Relaxed point defects in PtSbAs (Pbca)

Each is one defect in a periodic cell, named by the atoms that it adds and removes. Nearby atoms may have rearranged, and its site needn't be the most stable one. Unless it was free, the lattice is the bulk crystal's, which may come from another functional.

One Pt vacancy (As32Pt31Sb32, charge -2), relaxed in r2SCAN+rVV10:
95
Lattice="0 12.6759 0 12.4856 6.338 0 0 6.338 -12.5157" pbc="T T T"
As 3.922 11.488 -11.676
As 10.19 11.521 -11.675
As 5.441 14.674 -11.674
As 11.698 14.664 -11.687
As 3.922 17.841 -11.669
As 10.182 17.849 -11.685
As 5.404 21.022 -11.673
As 11.669 20.998 -11.688
Pt 6.205 10.637 -10.965
Pt 3.168 13.794 -10.973
Pt 9.427 13.826 -10.962
Pt 6.206 16.976 -10.977
Pt 12.438 16.968 -10.966
Pt 9.399 20.142 -10.968
Pt 12.449 23.279 -10.993
Pt 3.12 7.441 -10.935
Sb 8.661 9.934 -10.257
Sb 0.723 13.067 -10.272
Sb 7.002 13.08 -10.267
Sb 2.4 16.237 -10.266
Sb 8.646 16.269 -10.265
Sb 6.949 19.424 -10.269
Sb 0.636 6.672 -10.165
Sb 2.38 9.9 -10.245
Sb 5.522 9.93 -8.492
Sb 3.874 13.064 -8.504
Sb 10.334 13.198 -8.496
Sb 11.702 16.157 -8.494
Sb 5.542 16.252 -8.502
Sb 10.099 19.421 -8.508
Sb 11.823 22.618 -8.468
Sb 3.78 6.742 -8.448
Pt 6.258 7.477 -7.799
Pt 3.092 10.625 -7.779
Pt 9.377 10.672 -7.787
Pt 0.045 13.79 -7.801
Pt 6.32 13.809 -7.807
Pt 3.102 16.906 -7.788
Pt 9.299 17.013 -7.783
As 0.908 5.266 -7.145
As 2.16 8.357 -7.08
As 8.538 8.362 -7.117
As 0.793 11.469 -7.111
As 7.096 11.52 -7.095
As 2.309 14.653 -7.097
As 8.58 14.692 -7.112
As 7.042 17.871 -7.082
As 11.595 13.815 -5.566
As 5.407 7.508 -5.427
As 3.935 10.659 -5.424
As 10.202 10.677 -5.434
As 5.435 13.84 -5.436
As 3.937 16.994 -5.423
As 10.173 17.011 -5.427
As 11.667 20.171 -5.434
Pt 12.452 11.54 -4.754
Pt 3.15 8.389 -4.729
Pt 9.403 8.395 -4.741
Pt 6.205 11.551 -4.721
Pt 3.166 14.707 -4.727
Pt 9.391 14.732 -4.717
Pt 6.184 17.892 -4.707
Pt 12.434 17.876 -4.724
Sb 0.672 9.052 -4.074
Sb 0.729 2.762 -4.047
Sb 2.391 5.936 -4.037
Sb 6.961 9.096 -4.024
Sb 2.387 12.263 -4.022
Sb 8.653 12.28 -4.031
Sb 6.951 15.442 -4.013
Sb 8.634 18.62 -4.019
Sb 11.753 12.281 -2.289
Sb 5.511 5.934 -2.232
Sb 3.834 9.099 -2.247
Sb 10.087 9.103 -2.25
Sb 5.513 12.27 -2.246
Sb 3.829 15.422 -2.238
Sb 10.08 15.44 -2.242
Sb 11.762 18.605 -2.247
Pt 0.041 2.042 -1.563
Pt 3.07 5.204 -1.555
Pt 0.035 8.374 -1.557
Pt 9.32 11.554 -1.554
Pt 6.281 8.385 -1.546
Pt 3.072 11.551 -1.542
Pt 6.275 14.718 -1.536
Pt 9.318 17.891 -1.541
As 0.797 4.341 -0.85
As 7.049 4.334 -0.824
As 2.3 7.5 -0.841
As 8.549 7.515 -0.836
As 0.81 10.66 -0.845
As 7.052 10.676 -0.842
As 2.288 13.839 -0.813
As 8.543 13.85 -0.832

One Pt vacancy (As32Pt31Sb32, charge -4), relaxed in r2SCAN+rVV10:
95
Lattice="0 12.6759 0 12.4856 6.338 0 0 6.338 -12.5157" pbc="T T T"
As 3.92 11.492 -11.675
As 10.196 11.533 -11.676
As 5.446 14.673 -11.668
As 11.722 14.652 -11.66
As 3.928 17.848 -11.674
As 10.182 17.85 -11.678
As 5.424 21.028 -11.676
As 11.674 21.013 -11.681
Pt 3.138 7.45 -10.974
Pt 6.213 10.64 -10.97
Pt 3.165 13.802 -10.971
Pt 9.42 13.826 -10.959
Pt 6.21 16.978 -10.973
Pt 12.436 16.982 -10.967
Pt 9.405 20.142 -10.96
Pt 12.453 23.304 -10.994
Sb 2.373 9.891 -10.252
Sb 8.662 9.942 -10.262
Sb 0.717 13.074 -10.267
Sb 7.008 13.08 -10.253
Sb 2.397 16.25 -10.27
Sb 8.652 16.258 -10.258
Sb 6.959 19.426 -10.265
Sb 0.692 6.699 -10.103
Sb 3.775 6.754 -8.463
Sb 5.516 9.918 -8.495
Sb 3.861 13.066 -8.503
Sb 10.314 13.112 -8.491
Sb 11.728 16.116 -8.501
Sb 5.537 16.254 -8.497
Sb 10.091 19.401 -8.493
Sb 11.802 22.641 -8.474
Pt 6.258 7.459 -7.795
Pt 3.085 10.623 -7.784
Pt 9.326 10.667 -7.801
Pt 0.035 13.803 -7.8
Pt 6.3 13.81 -7.803
Pt 3.094 16.919 -7.793
Pt 9.313 16.982 -7.786
As 0.899 5.31 -7.17
As 2.146 8.338 -7.054
As 8.536 8.346 -7.109
As 0.778 11.466 -7.127
As 7.074 11.521 -7.099
As 2.298 14.663 -7.1
As 8.585 14.652 -7.117
As 7.05 17.853 -7.081
As 11.596 13.851 -5.572
As 5.412 7.504 -5.43
As 3.931 10.662 -5.435
As 10.194 10.67 -5.447
As 5.424 13.839 -5.433
As 3.934 17 -5.428
As 10.179 16.995 -5.429
As 11.669 20.173 -5.436
Pt 12.438 11.559 -4.761
Pt 3.167 8.389 -4.728
Pt 9.406 8.383 -4.732
Pt 6.201 11.547 -4.72
Pt 3.162 14.715 -4.731
Pt 9.388 14.728 -4.7
Pt 6.185 17.89 -4.706
Pt 12.435 17.88 -4.727
Sb 0.724 2.777 -4.052
Sb 0.676 9.052 -4.063
Sb 2.386 5.941 -4.043
Sb 6.966 9.091 -4.024
Sb 2.386 12.262 -4.026
Sb 8.656 12.273 -4.03
Sb 6.946 15.437 -4.016
Sb 8.64 18.612 -4.024
Sb 11.749 12.289 -2.293
Sb 5.514 5.936 -2.23
Sb 3.838 9.1 -2.247
Sb 10.091 9.103 -2.247
Sb 5.516 12.271 -2.242
Sb 3.83 15.424 -2.244
Sb 10.088 15.439 -2.238
Sb 11.767 18.61 -2.246
Pt 0.042 2.047 -1.566
Pt 3.07 5.208 -1.561
Pt 0.041 8.377 -1.546
Pt 6.283 8.385 -1.546
Pt 3.072 11.549 -1.547
Pt 9.317 11.553 -1.545
Pt 6.277 14.718 -1.539
Pt 9.326 17.895 -1.547
As 0.793 4.346 -0.858
As 7.056 4.333 -0.831
As 2.304 7.504 -0.837
As 8.551 7.514 -0.831
As 0.812 10.663 -0.843
As 7.053 10.67 -0.838
As 2.287 13.84 -0.822
As 8.545 13.85 -0.827

One Pt vacancy (As32Pt31Sb32, charge -1, atomic moments summing to 0.6 μB), relaxed in r2SCAN+rVV10:
95
Lattice="0 12.6759 0 12.4856 6.338 0 0 6.338 -12.5157" pbc="T T T"
As 3.925 11.487 -11.68
As 10.184 11.509 -11.674
As 5.439 14.673 -11.675
As 11.697 14.663 -11.676
As 3.926 17.839 -11.674
As 10.179 17.84 -11.687
As 5.407 21.02 -11.674
As 11.669 20.99 -11.692
Pt 6.2 10.636 -10.967
Pt 3.17 13.789 -10.975
Pt 9.428 13.814 -10.96
Pt 6.203 16.976 -10.975
Pt 12.439 16.97 -10.971
Pt 9.401 20.134 -10.974
Pt 12.443 23.275 -10.993
Pt 3.126 7.441 -10.94
Sb 2.384 9.904 -10.252
Sb 8.649 9.922 -10.261
Sb 0.725 13.065 -10.273
Sb 6.996 13.076 -10.268
Sb 2.4 16.234 -10.276
Sb 8.643 16.26 -10.266
Sb 6.953 19.422 -10.27
Sb 0.667 6.66 -10.183
Sb 3.796 6.751 -8.453
Sb 5.52 9.928 -8.492
Sb 3.861 13.065 -8.502
Sb 10.278 13.181 -8.473
Sb 11.728 16.157 -8.501
Sb 5.534 16.254 -8.504
Sb 10.098 19.413 -8.508
Sb 11.796 22.599 -8.489
Pt 6.268 7.476 -7.799
Pt 3.086 10.624 -7.778
Pt 9.364 10.657 -7.788
Pt 0.047 13.79 -7.801
Pt 6.308 13.805 -7.803
Pt 3.093 16.926 -7.794
Pt 9.311 16.994 -7.786
As 0.882 5.242 -7.159
As 2.183 8.359 -7.073
As 8.542 8.352 -7.11
As 0.797 11.474 -7.103
As 7.092 11.516 -7.09
As 2.307 14.662 -7.093
As 8.563 14.689 -7.098
As 7.05 17.867 -7.084
As 11.595 13.831 -5.562
As 5.413 7.515 -5.426
As 3.935 10.668 -5.42
As 10.201 10.678 -5.435
As 5.431 13.845 -5.432
As 3.937 17.002 -5.426
As 10.174 17.013 -5.424
As 11.669 20.176 -5.433
Pt 12.453 11.559 -4.768
Pt 3.159 8.396 -4.725
Pt 9.406 8.398 -4.738
Pt 6.205 11.556 -4.719
Pt 3.165 14.717 -4.724
Pt 9.391 14.734 -4.712
Pt 6.187 17.897 -4.712
Pt 12.434 17.882 -4.721
Sb 0.68 9.061 -4.07
Sb 0.727 2.768 -4.04
Sb 2.395 5.944 -4.035
Sb 6.966 9.102 -4.02
Sb 2.385 12.272 -4.019
Sb 8.653 12.284 -4.031
Sb 6.95 15.447 -4.012
Sb 8.634 18.623 -4.018
Sb 11.759 12.279 -2.29
Sb 5.513 5.937 -2.236
Sb 3.84 9.102 -2.243
Sb 10.09 9.103 -2.248
Sb 5.512 12.273 -2.244
Sb 3.832 15.429 -2.235
Sb 10.083 15.44 -2.241
Sb 11.76 18.607 -2.244
Pt 0.041 2.041 -1.554
Pt 3.071 5.208 -1.556
Pt 0.037 8.373 -1.557
Pt 9.322 11.554 -1.557
Pt 6.285 8.386 -1.542
Pt 3.07 11.552 -1.54
Pt 6.276 14.718 -1.536
Pt 9.316 17.889 -1.539
As 0.801 4.34 -0.852
As 7.049 4.334 -0.828
As 2.302 7.503 -0.842
As 8.55 7.515 -0.833
As 0.811 10.661 -0.846
As 7.053 10.678 -0.838
As 2.29 13.839 -0.814
As 8.543 13.848 -0.836

One Pt vacancy (As32Pt31Sb32, charge -3, atomic moments summing to 0.7 μB), relaxed in r2SCAN+rVV10:
95
Lattice="0 12.6759 0 12.4856 6.338 0 0 6.338 -12.5157" pbc="T T T"
As 3.921 11.49 -11.675
As 10.195 11.527 -11.676
As 5.443 14.674 -11.671
As 11.713 14.657 -11.675
As 3.925 17.844 -11.672
As 10.182 17.849 -11.682
As 5.413 21.025 -11.674
As 11.671 21.005 -11.685
Pt 3.128 7.445 -10.956
Pt 6.21 10.637 -10.967
Pt 3.167 13.798 -10.972
Pt 9.425 13.826 -10.961
Pt 6.208 16.977 -10.976
Pt 12.437 16.976 -10.967
Pt 9.402 20.141 -10.962
Pt 12.451 23.291 -10.994
Sb 8.664 9.939 -10.259
Sb 0.721 13.071 -10.27
Sb 7.004 13.08 -10.26
Sb 2.398 16.244 -10.268
Sb 8.649 16.263 -10.262
Sb 6.952 19.425 -10.267
Sb 2.376 9.895 -10.248
Sb 0.664 6.687 -10.134
Sb 3.78 6.751 -8.456
Sb 5.517 9.923 -8.494
Sb 3.866 13.065 -8.503
Sb 10.315 13.152 -8.492
Sb 11.716 16.134 -8.498
Sb 5.539 16.253 -8.5
Sb 10.099 19.41 -8.5
Sb 11.813 22.633 -8.47
Pt 6.261 7.469 -7.796
Pt 3.088 10.623 -7.781
Pt 9.351 10.668 -7.791
Pt 0.043 13.798 -7.801
Pt 6.309 13.809 -7.804
Pt 3.098 16.916 -7.791
Pt 9.306 16.998 -7.785
As 0.903 5.29 -7.154
As 2.153 8.347 -7.067
As 8.54 8.352 -7.112
As 0.784 11.467 -7.121
As 7.083 11.519 -7.096
As 2.305 14.661 -7.098
As 8.58 14.673 -7.114
As 7.046 17.861 -7.082
As 11.593 13.833 -5.57
As 5.411 7.505 -5.429
As 3.933 10.66 -5.43
As 10.197 10.673 -5.439
As 5.429 13.84 -5.435
As 3.935 16.998 -5.426
As 10.176 17.003 -5.429
As 11.669 20.172 -5.436
Pt 12.443 11.55 -4.757
Pt 3.159 8.388 -4.73
Pt 9.406 8.389 -4.734
Pt 6.202 11.549 -4.72
Pt 3.165 14.711 -4.729
Pt 9.388 14.731 -4.709
Pt 6.184 17.89 -4.707
Pt 12.434 17.877 -4.727
Sb 0.727 2.771 -4.052
Sb 0.674 9.049 -4.07
Sb 2.388 5.938 -4.039
Sb 6.964 9.094 -4.024
Sb 2.387 12.262 -4.025
Sb 8.654 12.278 -4.03
Sb 6.947 15.44 -4.014
Sb 8.636 18.616 -4.022
Sb 11.751 12.286 -2.289
Sb 5.512 5.934 -2.232
Sb 3.836 9.098 -2.248
Sb 10.09 9.104 -2.246
Sb 5.513 12.271 -2.243
Sb 3.83 15.425 -2.241
Sb 10.085 15.439 -2.24
Sb 11.764 18.606 -2.248
Pt 0.043 2.044 -1.567
Pt 3.069 5.207 -1.557
Pt 0.039 8.376 -1.552
Pt 6.282 8.384 -1.546
Pt 3.071 11.548 -1.545
Pt 9.318 11.555 -1.549
Pt 6.276 14.718 -1.536
Pt 9.322 17.892 -1.544
As 0.795 4.342 -0.854
As 7.052 4.333 -0.828
As 2.302 7.503 -0.839
As 8.551 7.514 -0.835
As 0.809 10.661 -0.844
As 7.051 10.673 -0.84
As 2.289 13.839 -0.82
As 8.545 13.851 -0.828

One As vacancy (As31Pt32Sb32, charge +1), relaxed in r2SCAN+rVV10:
95
Lattice="0 12.6759 0 12.4856 6.338 0 0 6.338 -12.5157" pbc="T T T"
As 3.959 11.41 -11.694
As 10.197 11.496 -11.686
As 5.421 14.634 -11.692
As 11.669 14.698 -11.692
As 3.932 17.832 -11.693
As 10.175 17.861 -11.671
As 11.684 21.007 -11.681
Pt 6.261 10.644 -11.023
Pt 3.173 13.754 -10.973
Pt 9.422 13.806 -10.974
Pt 6.189 16.968 -11.001
Pt 12.437 16.972 -10.975
Pt 9.402 20.145 -10.97
Pt 12.46 23.294 -10.985
Pt 3.08 7.375 -10.918
Sb 6.748 19.679 -10.502
Sb 2.379 9.863 -10.272
Sb 8.657 9.913 -10.269
Sb 0.728 13.067 -10.266
Sb 6.983 13.094 -10.282
Sb 2.411 16.224 -10.272
Sb 8.62 16.287 -10.267
Sb 0.65 6.738 -10.239
Sb 5.499 9.894 -8.575
Sb 3.827 6.701 -8.474
Sb 3.831 13.045 -8.488
Sb 10.072 13.07 -8.477
Sb 5.521 16.249 -8.516
Sb 11.748 16.256 -8.493
Sb 10.053 19.413 -8.511
Sb 11.759 22.577 -8.501
Pt 0.036 7.464 -7.778
Pt 6.265 7.475 -7.827
Pt 3.07 10.604 -7.796
Pt 9.316 10.621 -7.792
Pt 0.03 13.789 -7.796
Pt 6.276 13.783 -7.796
Pt 3.074 16.934 -7.784
Pt 9.306 16.966 -7.787
As 0.813 5.157 -7.085
As 2.294 8.332 -7.08
As 8.518 8.344 -7.1
As 0.811 11.503 -7.089
As 7.034 11.471 -7.099
As 2.294 14.661 -7.08
As 8.525 14.688 -7.085
As 7.049 17.869 -7.119
As 5.431 7.519 -5.438
As 3.951 10.671 -5.429
As 10.187 10.675 -5.427
As 5.43 13.844 -5.415
As 11.664 13.84 -5.413
As 3.943 17.009 -5.417
As 10.185 17.026 -5.423
As 11.668 20.183 -5.428
Pt 3.167 8.393 -4.72
Pt 9.409 8.397 -4.728
Pt 6.208 11.558 -4.709
Pt 12.444 11.554 -4.709
Pt 3.175 14.727 -4.706
Pt 9.408 14.739 -4.718
Pt 6.202 17.911 -4.729
Pt 12.445 17.893 -4.717
Sb 0.737 2.762 -4.014
Sb 2.403 5.946 -4.018
Sb 0.731 9.11 -4.019
Sb 6.968 9.11 -4.013
Sb 2.408 12.276 -4.022
Sb 8.652 12.282 -4.022
Sb 6.978 15.474 -4.044
Sb 8.645 18.636 -4.021
Sb 3.858 9.097 -2.251
Sb 10.111 9.111 -2.253
Sb 5.528 5.938 -2.231
Sb 5.536 12.294 -2.212
Sb 11.778 12.276 -2.228
Sb 3.895 15.421 -2.209
Sb 10.111 15.446 -2.235
Sb 11.781 18.619 -2.238
Pt 6.357 14.723 -1.565
Pt 0.065 2.048 -1.541
Pt 3.094 5.207 -1.545
Pt 0.066 8.382 -1.545
Pt 6.297 8.391 -1.53
Pt 3.088 11.546 -1.548
Pt 9.339 11.561 -1.541
Pt 9.335 17.9 -1.543
As 0.829 4.336 -0.833
As 7.084 4.329 -0.834
As 2.328 7.497 -0.83
As 8.574 7.529 -0.837
As 0.833 10.668 -0.843
As 7.078 10.693 -0.825
As 2.336 13.845 -0.802
As 8.572 13.85 -0.829

One As vacancy (As31Pt32Sb32, charge -1), loosely relaxed in r2SCAN+rVV10:
95
Lattice="0 12.6759 0 12.4856 6.338 0 0 6.338 -12.5157" pbc="T T T"
As 3.958 11.436 -11.701
As 10.186 11.506 -11.677
As 5.428 14.652 -11.686
As 11.674 14.7 -11.697
As 3.946 17.86 -11.677
As 10.172 17.857 -11.666
As 11.674 21.018 -11.689
Pt 6.254 10.677 -11.045
Pt 3.172 13.769 -10.979
Pt 9.415 13.821 -10.972
Pt 6.2 16.981 -10.981
Pt 12.443 16.985 -10.977
Pt 9.399 20.136 -10.971
Pt 12.453 23.313 -10.982
Pt 3.085 7.394 -10.915
Sb 6.734 19.647 -10.503
Sb 2.398 9.883 -10.277
Sb 8.634 9.913 -10.273
Sb 0.725 13.085 -10.273
Sb 6.988 13.096 -10.276
Sb 2.414 16.241 -10.276
Sb 8.621 16.288 -10.26
Sb 0.662 6.746 -10.237
Sb 5.497 9.888 -8.603
Sb 3.836 6.711 -8.477
Sb 3.841 13.061 -8.499
Sb 10.072 13.076 -8.48
Sb 5.53 16.269 -8.513
Sb 11.758 16.266 -8.496
Sb 10.049 19.415 -8.514
Sb 11.755 22.588 -8.504
Pt 0.033 7.473 -7.777
Pt 6.268 7.477 -7.824
Pt 3.078 10.619 -7.797
Pt 9.31 10.626 -7.795
Pt 0.026 13.796 -7.799
Pt 6.276 13.803 -7.796
Pt 3.078 16.944 -7.783
Pt 9.318 16.969 -7.786
As 0.812 5.164 -7.087
As 2.302 8.34 -7.081
As 8.514 8.345 -7.105
As 0.82 11.513 -7.085
As 7.024 11.481 -7.109
As 2.298 14.664 -7.084
As 8.53 14.693 -7.088
As 7.058 17.882 -7.123
As 5.422 7.514 -5.433
As 3.953 10.67 -5.429
As 10.18 10.67 -5.426
As 5.438 13.849 -5.409
As 11.67 13.838 -5.411
As 3.951 17 -5.419
As 10.193 17.012 -5.422
As 11.668 20.176 -5.425
Pt 3.166 8.396 -4.715
Pt 9.406 8.385 -4.731
Pt 12.446 11.546 -4.711
Pt 6.205 11.556 -4.702
Pt 3.174 14.72 -4.699
Pt 9.413 14.729 -4.722
Pt 6.207 17.903 -4.734
Pt 12.444 17.889 -4.707
Sb 0.732 2.753 -4.013
Sb 2.41 5.939 -4.023
Sb 0.728 9.102 -4.014
Sb 6.966 9.097 -4.017
Sb 2.409 12.27 -4.012
Sb 8.647 12.279 -4.015
Sb 6.98 15.474 -4.041
Sb 8.648 18.619 -4.023
Sb 10.106 9.1 -2.254
Sb 5.536 5.925 -2.249
Sb 3.865 9.093 -2.242
Sb 5.537 12.285 -2.193
Sb 11.776 12.266 -2.23
Sb 3.894 15.414 -2.202
Sb 10.093 15.424 -2.23
Sb 11.775 18.602 -2.232
Pt 3.093 5.204 -1.55
Pt 6.351 14.721 -1.58
Pt 0.062 2.035 -1.541
Pt 0.063 8.373 -1.543
Pt 6.306 8.365 -1.539
Pt 3.093 11.536 -1.541
Pt 9.331 11.55 -1.538
Pt 9.329 17.886 -1.541
As 0.829 4.326 -0.833
As 7.073 4.315 -0.842
As 2.329 7.499 -0.834
As 8.572 7.512 -0.84
As 0.828 10.659 -0.832
As 7.068 10.659 -0.819
As 2.334 13.835 -0.802
As 8.548 13.834 -0.817

One interstitial Pt atom (As32Pt33Sb32, charge +4), relaxed in r2SCAN+rVV10:
97
Lattice="0 12.6759 0 12.4856 6.338 0 0 6.338 -12.5157" pbc="T T T"
As 11.287 14.953 -11.878
Pt 1.184 8.466 -11.827
As 3.973 11.535 -11.722
As 10.19 11.491 -11.688
As 5.438 14.656 -11.685
As 10.129 17.824 -11.704
As 5.465 20.984 -11.677
As 11.661 21.016 -11.694
As 3.992 17.789 -11.64
Pt 6.201 10.607 -10.979
Pt 3.182 13.787 -10.969
Pt 9.37 13.778 -10.958
Pt 6.21 16.942 -10.965
Pt 12.418 17.073 -10.973
Pt 9.405 20.151 -10.988
Pt 12.453 23.295 -10.98
Pt 3.367 7.331 -10.809
Sb 8.644 9.923 -10.269
Sb 6.948 13.049 -10.265
Sb 0.728 13.13 -10.263
Sb 6.991 19.399 -10.268
Sb 2.466 10.029 -10.208
Sb 2.411 16.211 -10.249
Sb 8.612 16.251 -10.233
Sb 0.874 6.598 -10.103
Sb 5.541 9.894 -8.482
Sb 3.855 13.056 -8.487
Sb 10.087 13.068 -8.487
Sb 5.52 16.227 -8.486
Sb 11.768 16.251 -8.488
Sb 10.085 19.403 -8.511
Sb 11.754 22.575 -8.496
Sb 3.889 6.666 -8.364
Pt 6.312 7.444 -7.78
Pt 0.043 7.459 -7.769
Pt 9.321 10.615 -7.794
Pt 0.04 13.789 -7.797
Pt 6.291 13.778 -7.792
Pt 3.075 16.921 -7.763
Pt 9.326 16.957 -7.785
Pt 3.095 10.62 -7.741
As 0.809 5.154 -7.075
As 2.299 8.333 -7.068
As 8.552 8.332 -7.108
As 0.815 11.503 -7.073
As 7.071 11.498 -7.075
As 2.298 14.648 -7.097
As 8.538 14.674 -7.09
As 7.064 17.824 -7.078
As 5.433 7.505 -5.418
As 3.965 10.664 -5.405
As 10.175 10.685 -5.429
As 5.429 13.845 -5.432
As 11.664 13.872 -5.427
As 3.941 17.025 -5.411
As 10.19 17.021 -5.425
As 11.646 20.187 -5.449
Pt 9.391 8.394 -4.753
Pt 3.168 8.405 -4.709
Pt 6.202 11.559 -4.714
Pt 12.428 11.584 -4.725
Pt 3.171 14.74 -4.748
Pt 9.41 14.744 -4.727
Pt 6.201 17.891 -4.719
Pt 12.443 17.907 -4.717
Sb 0.713 2.794 -4.103
Sb 2.408 12.292 -4.061
Sb 2.389 5.969 -4.026
Sb 0.726 9.118 -4.016
Sb 6.958 9.107 -4.02
Sb 8.635 12.304 -4.03
Sb 6.974 15.448 -4.031
Sb 8.639 18.624 -4.03
Sb 5.535 5.953 -2.254
Sb 9.996 9.117 -2.298
Sb 11.722 12.312 -2.263
Sb 10.09 15.449 -2.254
Sb 3.902 15.519 -2.32
Sb 11.745 18.61 -2.262
Sb 3.856 9.112 -2.229
Sb 5.535 12.279 -2.242
Pt 12.44 8.444 -1.685
Pt 3.087 5.253 -1.563
Pt 9.298 11.57 -1.557
Pt 0.041 8.412 -1.537
Pt 6.278 8.39 -1.542
Pt 3.104 11.553 -1.517
Pt 6.294 14.725 -1.549
Pt 9.316 17.9 -1.545
As 2.3 13.827 -1.137
As 0.845 4.427 -0.862
As 7.062 4.335 -0.84
As 2.31 7.54 -0.824
As 8.51 7.501 -0.842
As 0.83 10.706 -0.817
As 7.051 10.678 -0.831
As 8.546 13.879 -0.831

One interstitial Pt atom (As32Pt33Sb32, charge -2), relaxed in r2SCAN+rVV10:
97
Lattice="0 12.6759 0 12.4856 6.338 0 0 6.338 -12.5157" pbc="T T T"
As 11.071 15.145 -11.993
Pt 0.928 8.427 -11.875
As 3.939 11.524 -11.687
As 10.199 11.547 -11.661
As 5.438 14.698 -11.678
As 3.949 17.86 -11.682
As 10.153 17.881 -11.684
As 5.441 21.044 -11.687
As 11.658 21.046 -11.686
Pt 6.189 10.652 -10.96
Pt 3.178 13.822 -10.971
Pt 6.196 16.988 -10.966
Pt 9.393 20.172 -10.96
Pt 12.456 23.306 -10.952
Pt 9.338 13.789 -10.918
Pt 12.43 17.174 -10.94
Pt 3.301 7.44 -10.834
Sb 8.639 9.949 -10.269
Sb 6.927 13.075 -10.254
Sb 0.739 13.163 -10.269
Sb 2.428 16.263 -10.273
Sb 6.959 19.444 -10.27
Sb 2.422 9.952 -10.237
Sb 8.62 16.283 -10.227
Sb 0.809 6.643 -10.127
Sb 5.521 9.914 -8.489
Sb 3.846 13.071 -8.5
Sb 10.086 13.092 -8.487
Sb 11.735 16.247 -8.538
Sb 5.527 16.256 -8.488
Sb 10.084 19.414 -8.507
Sb 11.759 22.597 -8.489
Sb 3.853 6.726 -8.413
Pt 6.288 7.469 -7.775
Pt 3.083 10.637 -7.762
Pt 9.326 10.646 -7.787
Pt 0.034 13.803 -7.806
Pt 6.277 13.803 -7.788
Pt 3.092 16.95 -7.766
Pt 9.315 16.981 -7.759
Pt 0.033 7.477 -7.749
As 0.826 5.176 -7.095
As 2.292 8.355 -7.057
As 8.55 8.352 -7.106
As 0.793 11.496 -7.107
As 7.063 11.512 -7.09
As 2.304 14.663 -7.107
As 8.54 14.683 -7.078
As 7.059 17.859 -7.075
As 11.662 20.165 -5.456
As 5.443 7.505 -5.401
As 3.964 10.66 -5.408
As 10.195 10.664 -5.422
As 5.456 13.831 -5.422
As 11.668 13.857 -5.398
As 3.97 17.004 -5.42
As 10.198 17.007 -5.419
Pt 3.209 14.708 -4.768
Pt 3.176 8.382 -4.703
Pt 9.402 8.377 -4.737
Pt 6.222 11.543 -4.706
Pt 12.454 11.568 -4.742
Pt 9.414 14.729 -4.714
Pt 6.221 17.886 -4.705
Pt 12.458 17.867 -4.733
Sb 0.768 2.787 -4.183
Sb 2.415 5.932 -4.022
Sb 0.737 9.092 -4
Sb 6.986 9.095 -3.997
Sb 2.412 12.264 -4.035
Sb 8.661 12.279 -4.02
Sb 6.982 15.432 -4.014
Sb 8.661 18.613 -4.008
Sb 3.884 15.44 -2.288
Sb 11.774 18.584 -2.273
Sb 5.553 5.914 -2.221
Sb 3.856 9.071 -2.23
Sb 10.085 9.101 -2.24
Sb 11.786 12.241 -2.238
Sb 5.542 12.254 -2.23
Sb 10.102 15.428 -2.236
Pt 0.065 2.018 -1.89
Pt 3.105 5.198 -1.559
Pt 9.323 11.563 -1.552
Pt 0.051 8.357 -1.534
Pt 6.292 8.362 -1.535
Pt 3.098 11.503 -1.55
Pt 6.31 14.7 -1.543
Pt 9.341 17.87 -1.537
As 2.304 13.791 -1.036
As 0.887 4.266 -0.864
As 7.079 4.304 -0.807
As 2.314 7.487 -0.828
As 8.528 7.472 -0.839
As 0.824 10.653 -0.819
As 7.07 10.652 -0.819
As 8.562 13.85 -0.828
